Relaxed point defects in Al2TeO6 (P42/mnm)

Each is one defect in a periodic cell, named by the atoms that it adds and removes. Nearby atoms may have rearranged, and its site needn't be the most stable one. Unless it was free, the lattice is the bulk crystal's, which may come from another functional.

One interstitial Cu atom (Al20CuO60Te10, charge +3), loosely relaxed in r2SCAN:
91
Lattice="4.4551 0 8.724 4.4551 -8.9102 0 8.9102 4.4551 0" pbc="T T T"
O 3.091 -5.805 0.002
Te 8.947 -4.439 0
O 5.825 -3.105 0.001
O 10.304 -3.083 0.006
O 7.518 -1.37 0.002
O 5.855 1.357 0.003
O 7.506 3.101 0.004
O 5.856 -7.603 0.094
O 3.042 -1.297 0.103
Al 6.679 -6.402 1.448
Al 2.225 -2.506 1.447
Al 6.703 -2.27 1.45
O 5.3 -5.296 1.47
O 9.784 -5.344 1.466
O 3.607 -3.612 1.467
O 8.051 -3.596 1.465
O 12.478 -3.566 1.47
Al 11.118 -2.185 1.452
O 5.343 -0.891 1.466
O 9.769 -0.859 1.461
O 8.035 0.888 1.462
O 3.717 0.957 1.488
Al 6.682 2.227 1.463
O 9.651 3.497 1.486
Cu 2.228 0.001 1.579
O 5.83 -7.564 2.834
O 3.089 -1.352 2.841
O 7.563 -5.778 2.921
O 11.98 -5.801 2.911
Al 4.451 -4.454 2.941
Al 8.948 -4.436 2.932
O 5.813 -3.119 2.908
O 10.283 -3.101 2.901
O 7.537 -1.359 2.902
O 12.001 -1.336 2.908
Al 8.873 -0.022 2.925
O 5.843 1.343 2.911
O 10.254 1.327 2.921
Al 13.212 -4.446 2.979
Al 4.608 -0.012 2.972
O 8.058 -8.056 4.33
O 9.774 3.613 4.331
Te 6.711 -6.668 4.391
Te 11.139 -6.683 4.392
O 5.313 -5.345 4.352
O 9.773 -5.337 4.371
O 8.075 -3.586 4.37
O 12.507 -3.563 4.389
Te 6.697 -2.257 4.372
Te 11.122 -2.208 4.373
O 5.32 -0.893 4.384
O 9.742 -0.874 4.363
O 8.042 0.869 4.362
O 12.499 0.891 4.354
Te 11.109 2.22 4.388
O 7.559 -5.783 5.837
O 12.032 -5.814 5.838
Al 8.929 -4.447 5.801
Al 13.377 -4.448 5.812
O 5.802 -3.116 5.828
O 10.286 -3.123 5.83
O 14.737 -3.103 5.82
O 7.527 -1.346 5.847
O 12.003 -1.339 5.826
Al 4.46 -0.002 5.787
Al 8.885 -0.014 5.78
Al 13.354 0.001 5.802
O 10.244 1.349 5.834
O 11.998 3.118 5.818
O 5.825 1.334 5.852
O 8.019 -7.983 7.219
O 9.794 -0.93 7.22
Al 11.174 -6.69 7.287
O 9.782 -5.363 7.272
O 14.251 -5.334 7.264
O 12.525 -3.576 7.265
O 8.045 -3.541 7.273
Al 11.173 -2.272 7.276
Al 6.64 -2.226 7.276
Al 15.564 -2.178 7.287
O 5.292 -0.855 7.294
O 14.213 -0.874 7.261
O 8.061 0.847 7.296
O 12.483 0.889 7.262
Al 11.135 2.229 7.268
O 12.007 -5.802 8.712
Te 8.913 -4.453 8.699
Te 17.682 -4.421 8.67
Te 9.047 -0.032 8.667
Te 13.328 -0.015 8.718
O 14.723 1.347 8.708

One interstitial Cu atom (Al20CuO60Te10, charge -1), loosely relaxed in r2SCAN:
91
Lattice="4.4551 0 8.724 4.4551 -8.9102 0 8.9102 4.4551 0" pbc="T T T"
O 6.094 -7.471 0.002
O 5.787 1.301 -0.001
Cu 4.54 -6.928 1.079
Al 6.927 -6.702 1.423
Al 6.712 -2.231 1.442
Al 6.665 2.175 1.449
O 9.809 -5.325 1.483
O 5.399 -5.191 1.464
O 3.569 -3.555 1.461
O 8.069 -3.568 1.461
Al 11.026 -2.264 1.511
Al 2.189 -2.217 1.475
O 5.337 -0.926 1.454
O 9.78 -0.877 1.465
O 3.658 0.827 1.493
O 8.033 0.831 1.476
O 9.799 3.467 1.665
O 12.189 -3.679 1.783
O 5.827 -7.539 2.869
O 7.606 -5.81 2.894
Al 8.92 -4.456 2.934
Al 13.324 -4.531 2.938
Al 4.448 -4.413 2.936
O 5.821 -3.098 2.895
O 3.142 -1.406 2.923
O 7.571 -1.368 2.901
O 11.981 -1.319 2.921
Al 4.48 -0.053 2.922
Al 8.916 -0.019 2.939
O 5.802 1.314 2.908
O 10.293 1.281 2.936
O 7.552 3.012 2.932
O 10.134 -3.028 2.975
O 8.051 -8.069 4.324
Te 6.686 -6.692 4.347
O 5.32 -5.32 4.334
O 5.34 -0.878 4.347
O 9.792 -5.321 4.365
O 8.036 -3.619 4.363
O 12.492 -3.61 4.397
Te 6.694 -2.245 4.364
Te 11.142 -2.237 4.381
O 9.784 -0.868 4.388
O 8.043 0.825 4.376
O 12.514 0.85 4.379
Te 6.68 2.194 4.377
Te 11.136 2.208 4.372
O 9.779 3.584 4.391
O 7.551 -5.788 5.794
O 12.028 -5.818 5.828
Al 8.919 -4.462 5.787
Al 13.375 -4.456 5.81
O 5.838 -3.161 5.8
O 10.275 -3.111 5.843
O 14.679 -3.067 5.804
O 7.589 -1.39 5.81
O 12.03 -1.364 5.835
Al 4.437 -0.009 5.773
Al 8.917 -0.028 5.801
Al 13.389 -0.024 5.795
O 10.254 1.323 5.826
O 5.814 1.357 5.835
O 12.002 3.059 5.815
O 7.972 -8.041 7.068
O 5.342 -0.977 7.067
O 14.268 -5.32 7.247
O 8.033 -3.556 7.235
Al 15.642 -2.258 7.249
O 8.073 0.848 7.237
O 12.488 0.83 7.24
Al 11.194 -6.662 7.286
O 9.793 -5.298 7.268
O 12.519 -3.571 7.266
Al 6.659 -2.232 7.252
Al 11.17 -2.231 7.281
O 9.792 -0.916 7.25
O 14.264 -0.879 7.266
Al 11.106 2.17 7.272
Te 13.339 4.278 8.649
O 7.547 -5.782 8.721
O 12.107 -5.774 8.716
Te 8.913 -4.371 8.701
Te 13.427 -4.432 8.721
O 10.294 -3.059 8.712
O 14.755 -3.063 8.717
O 7.516 -1.377 8.718
O 12.019 -1.374 8.722
Te 8.906 -0.053 8.71
Te 13.369 -0.002 8.717
O 14.72 1.369 8.72
O 11.91 2.918 8.706

One interstitial Cu atom (Al20CuO60Te10, atomic moments summing to 0.9 μB), loosely relaxed in r2SCAN:
91
Lattice="4.4551 0 8.724 4.4551 -8.9102 0 8.9102 4.4551 0" pbc="T T T"
O 5.796 -7.52 -0.001
Cu 2.493 -0.07 0.93
Al 2.223 -2.455 1.424
Al 11.116 -2.208 1.442
Al 6.73 -6.53 1.499
O 5.336 -5.318 1.458
O 9.777 -5.319 1.47
O 3.575 -3.674 1.483
O 8.028 -3.578 1.453
O 12.469 -3.553 1.467
Al 6.659 -2.237 1.457
O 9.752 -0.892 1.454
O 8.02 0.869 1.462
Al 6.689 2.246 1.45
O 9.694 3.552 1.457
O 5.391 -0.864 1.551
O 3.691 1.168 1.722
O 5.794 -7.522 2.897
O 12.012 -5.782 2.895
Al 4.461 -4.481 2.935
Al 8.909 -4.428 2.932
Al 13.339 -4.43 2.93
O 5.81 -3.126 2.912
O 10.258 -3.102 2.893
O 3.09 -1.369 2.857
O 7.565 -1.375 2.907
O 11.999 -1.357 2.897
Al 4.501 0.043 2.938
Al 8.887 -0.017 2.914
O 10.251 1.321 2.897
O 5.86 1.365 2.918
O 7.499 -5.683 2.97
O 9.76 -0.873 4.349
O 8.052 0.871 4.34
Te 11.14 2.238 4.343
O 9.777 3.61 4.344
O 8.046 -8.037 4.382
Te 6.676 -6.678 4.376
Te 11.151 -6.666 4.362
O 5.292 -5.333 4.376
O 9.766 -5.32 4.354
O 8.065 -3.567 4.38
O 12.5 -3.584 4.357
Te 6.68 -2.233 4.364
Te 11.126 -2.229 4.358
O 5.314 -0.864 4.368
O 12.496 0.86 4.351
O 7.54 -5.802 5.832
O 12.009 -5.773 5.81
Al 8.912 -4.471 5.791
Al 13.366 -4.444 5.793
O 5.785 -3.116 5.817
O 10.274 -3.13 5.816
O 14.708 -3.101 5.829
O 7.529 -1.359 5.832
O 12.015 -1.373 5.811
Al 4.466 0.011 5.792
Al 8.897 0.006 5.766
Al 13.342 -0.01 5.793
O 5.811 1.367 5.818
O 10.272 1.373 5.794
O 12.02 3.116 5.813
O 9.845 -0.884 7.147
O 8.064 0.925 7.134
O 8.01 -8.01 7.228
O 14.239 -5.318 7.248
O 8.019 -3.639 7.233
O 12.472 0.867 7.239
Al 11.148 2.249 7.247
Al 11.175 -6.688 7.262
O 9.795 -5.344 7.254
O 12.494 -3.577 7.26
Al 6.641 -2.285 7.267
Al 11.133 -2.255 7.262
Al 15.564 -2.205 7.278
O 5.303 -0.858 7.277
O 14.198 -0.899 7.253
O 7.539 -5.831 8.718
O 11.998 -5.804 8.712
Te 8.91 -4.473 8.704
Te 13.37 -4.451 8.721
Te 17.73 -4.423 8.701
O 10.247 -3.085 8.719
O 14.734 -3.091 8.722
O 7.526 -1.647 8.699
O 11.955 -1.378 8.717
Te 9.062 0.024 8.653
Te 13.31 -0.031 8.713
O 14.667 1.292 8.707
O 10.366 1.421 8.699
O 11.971 3.12 8.709

One interstitial Cu atom (Al20CuO60Te10, charge +2, atomic moments summing to 1 μB), loosely relaxed in r2SCAN:
91
Lattice="4.4551 0 8.724 4.4551 -8.9102 0 8.9102 4.4551 0" pbc="T T T"
O 3.09 -5.808 0.001
O 5.823 -3.102 0.001
O 10.295 -3.083 0.005
O 7.526 -1.37 0.002
O 5.848 -7.594 0.077
O 3.057 -1.314 0.078
Al 6.682 -6.431 1.445
Al 2.226 -2.478 1.44
Al 6.699 -2.262 1.449
Al 11.121 -2.193 1.45
O 5.308 -5.296 1.469
O 9.779 -5.343 1.464
O 3.601 -3.614 1.467
O 8.047 -3.592 1.465
O 12.472 -3.565 1.468
O 5.348 -0.891 1.467
O 9.772 -0.863 1.462
O 8.04 0.887 1.462
O 3.746 0.979 1.475
Al 6.682 2.227 1.455
O 9.62 3.476 1.474
Cu 2.227 0 1.631
O 5.807 -7.542 2.862
O 7.557 -5.775 2.92
O 11.972 -5.799 2.914
Al 4.453 -4.455 2.942
Al 8.941 -4.441 2.931
O 5.814 -3.114 2.909
O 10.277 -3.101 2.902
O 3.106 -1.367 2.862
O 7.543 -1.358 2.903
O 12.003 -1.341 2.908
Al 8.88 -0.017 2.926
O 5.85 1.343 2.915
O 10.261 1.324 2.917
Al 13.22 -4.451 2.967
Al 4.601 -0.003 2.963
O 8.058 -8.053 4.333
O 9.771 3.607 4.333
Te 6.699 -6.67 4.383
Te 11.139 -6.683 4.389
O 5.313 -5.334 4.36
O 9.77 -5.334 4.372
O 8.07 -3.586 4.37
O 12.497 -3.574 4.386
Te 6.696 -2.25 4.373
Te 11.124 -2.211 4.373
O 5.325 -0.884 4.384
O 9.749 -0.871 4.364
O 8.047 0.869 4.366
O 12.502 0.883 4.361
Te 11.119 2.22 4.378
O 7.555 -5.792 5.834
O 12.025 -5.815 5.84
Al 8.923 -4.451 5.801
Al 13.372 -4.451 5.809
O 5.809 -3.109 5.833
O 10.278 -3.117 5.831
O 14.732 -3.105 5.821
O 7.536 -1.345 5.844
O 12.005 -1.343 5.826
Al 4.457 -0.001 5.791
Al 8.893 -0.009 5.786
Al 13.36 0.001 5.802
O 5.82 1.337 5.848
O 10.251 1.352 5.83
O 11.999 3.115 5.818
O 8.021 -7.997 7.229
O 9.795 -0.914 7.23
Al 11.161 -6.696 7.292
O 9.78 -5.357 7.268
O 14.243 -5.333 7.26
O 8.047 -3.552 7.267
O 12.517 -3.574 7.263
Al 11.163 -2.26 7.278
Al 6.657 -2.219 7.283
Al 15.57 -2.191 7.286
O 5.296 -0.862 7.286
O 14.218 -0.879 7.26
O 8.06 0.856 7.288
O 12.491 0.887 7.258
Al 11.136 2.228 7.269
O 11.999 -5.794 8.708
Te 8.912 -4.454 8.702
Te 13.394 -4.44 8.722
Te 17.705 -4.435 8.686
Te 9.025 -0.02 8.684
Te 13.335 -0.014 8.718
O 14.733 1.337 8.704
O 10.32 1.353 8.717
O 11.952 3.104 8.717

One interstitial Cu atom (Al40CuO120Te20, charge +1), loosely relaxed in r2SCAN:
181
Lattice="4.4551 8.9102 -8.724 4.4551 8.9102 8.724 8.9102 -4.4551 -8.724" pbc="T T T"
O 12.481 5.34 -15.967
O 12.015 3.098 -14.549
Te 11.144 2.224 -13.086
O 12.508 5.307 -13.083
Te 11.149 6.667 -13.093
O 14.221 8.042 -13.087
Al 8.924 4.432 -11.653
O 7.667 7.435 -11.653
O 10.265 1.357 -11.623
O 12.019 3.094 -11.621
O 10.264 5.804 -11.628
O 12.009 7.549 -11.625
Al 13.359 8.904 -11.646
O 9.766 -0.827 -10.183
Al 11.145 2.222 -10.164
O 9.799 3.571 -10.188
O 8.054 5.283 -10.184
O 12.494 5.319 -10.189
Al 11.149 6.664 -10.165
O 9.803 8.04 -10.188
O 14.232 8.029 -10.188
O 12.494 9.782 -10.187
Al 15.569 11.124 -10.157
Al 6.702 6.52 -10.136
O 7.548 7.548 -8.751
Te 8.888 0.027 -8.712
O 10.271 1.37 -8.72
O 7.549 3.086 -8.72
O 12.007 3.082 -8.722
Te 8.932 4.429 -8.712
O 5.83 5.788 -8.701
O 10.279 5.812 -8.726
O 11.999 7.536 -8.723
Te 8.954 8.906 -8.696
Te 13.361 8.903 -8.723
O 10.31 10.27 -8.712
O 14.724 10.267 -8.72
O 16.42 12.006 -8.711
Te 17.776 13.37 -8.696
O 9.77 -0.877 -7.268
Al 6.673 2.234 -7.284
Al 11.146 2.221 -7.284
O 5.322 3.579 -7.258
O 8.05 5.333 -7.268
O 12.495 5.319 -7.258
Al 6.691 6.687 -7.282
Al 11.149 6.668 -7.283
O 5.325 8.04 -7.258
O 14.236 8.033 -7.261
O 8.04 9.781 -7.258
O 12.495 9.784 -7.259
Al 11.149 11.142 -7.279
Al 15.581 11.134 -7.279
O 14.235 12.492 -7.259
O 8.02 0.878 -7.248
O 9.8 3.577 -7.247
O 9.794 8.026 -7.243
O 7.56 -1.361 -5.828
Al 8.903 -0.009 -5.802
O 10.259 1.338 -5.838
O 5.805 1.368 -5.818
O 7.561 3.118 -5.838
O 12.015 3.087 -5.818
Al 4.469 4.468 -5.802
Al 8.917 4.464 -5.802
O 5.819 5.813 -5.827
O 10.26 5.816 -5.827
O 7.558 7.561 -5.828
O 12.016 7.556 -5.826
Al 4.459 8.903 -5.792
Al 8.906 8.918 -5.791
Al 13.361 8.922 -5.807
O 5.806 10.26 -5.827
O 10.26 10.268 -5.825
O 14.719 10.269 -5.827
O 7.546 12.008 -5.827
O 12.012 12.007 -5.827
Al 13.369 13.354 -5.807
O 14.714 14.72 -5.827
O 5.351 -0.852 -4.386
O 8.051 0.866 -4.366
Te 6.709 2.25 -4.374
Te 11.111 2.206 -4.373
O 5.326 3.597 -4.36
O 9.768 3.589 -4.366
O 3.601 5.317 -4.362
O 8.054 5.324 -4.363
O 12.469 5.307 -4.385
Te 6.691 6.685 -4.361
Te 11.127 6.699 -4.369
O 5.323 8.045 -4.36
O 9.767 8.059 -4.358
O 14.233 8.083 -4.374
O 8.042 9.777 -4.36
O 12.494 9.778 -4.366
Te 6.674 11.136 -4.361
Te 11.131 11.141 -4.362
O 9.764 12.504 -4.362
O 14.236 12.498 -4.366
O 12.497 14.193 -4.374
O 3.589 0.865 -4.335
Al 4.617 0.019 -2.951
O 10.252 1.34 -2.898
O 5.854 1.372 -2.903
O 3.098 3.12 -2.898
O 7.568 3.116 -2.898
O 11.966 3.083 -2.902
Al 13.203 4.436 -2.95
Al 4.474 4.466 -2.921
Al 8.916 4.462 -2.922
O 5.818 5.812 -2.897
O 10.266 5.817 -2.901
O 7.56 7.562 -2.899
O 12.012 7.562 -2.904
Al 4.46 8.9 -2.919
Al 8.904 8.921 -2.918
Al 13.351 8.934 -2.929
O 5.805 10.259 -2.899
O 10.256 10.272 -2.897
O 7.547 12.009 -2.897
O 12.01 12.009 -2.899
Al 8.891 13.355 -2.921
O 10.267 14.7 -2.898
Cu 2.228 0.001 -2.179
O 5.334 3.581 -1.457
O 9.781 3.584 -1.463
O 3.588 5.326 -1.461
O 8.043 5.337 -1.465
O 12.472 5.326 -1.464
O 5.335 8.033 -1.463
O 9.781 8.047 -1.465
O 8.03 9.789 -1.463
O 12.476 9.795 -1.463
O 9.777 12.495 -1.461
O 8.031 14.24 -1.457
O 3.704 0.985 -1.433
Al 6.706 2.242 -1.433
Al 2.208 2.391 -1.411
Al 6.693 6.688 -1.443
Al 11.126 6.702 -1.441
Al 6.672 11.133 -1.443
Al 11.13 11.144 -1.439
O 9.661 16.836 -1.433
O 1.362 1.362 -0.027
O 3.08 3.123 0.024
O 7.551 3.099 0.004
Te 4.471 4.465 0.007
Te 8.914 4.462 0
O 5.83 5.826 -0.003
O 10.275 5.83 0
O 7.549 7.551 -0.002
O 11.996 7.554 -0.002
Te 4.458 8.901 0
Te 8.907 8.92 -0.001
O 5.816 10.27 -0.002
O 10.268 10.284 0.001
O 7.535 11.995 -0.003
Te 8.894 13.356 0.008
Al 2.219 2.223 1.443
Al 6.69 6.687 1.43
Al 11.125 6.697 1.441
Al 6.674 11.134 1.43
O 5.328 3.577 1.465
O 3.588 5.332 1.466
O 8.039 5.333 1.463
O 5.333 8.034 1.467
O 9.78 8.047 1.465
O 8.031 9.786 1.467
O 8.036 14.244 1.465
Al 4.441 4.443 2.922
O 5.798 5.799 2.882
O 7.553 7.552 2.896
Al 4.459 8.902 2.92
Al 8.906 8.918 2.92
O 5.811 10.268 2.897
O 7.568 12.022 2.882
Te 6.678 6.639 4.334
Te 6.687 11.182 4.334
O 3.584 5.313 4.365
O 5.32 8.045 4.39
O 5.698 10.387 5.795
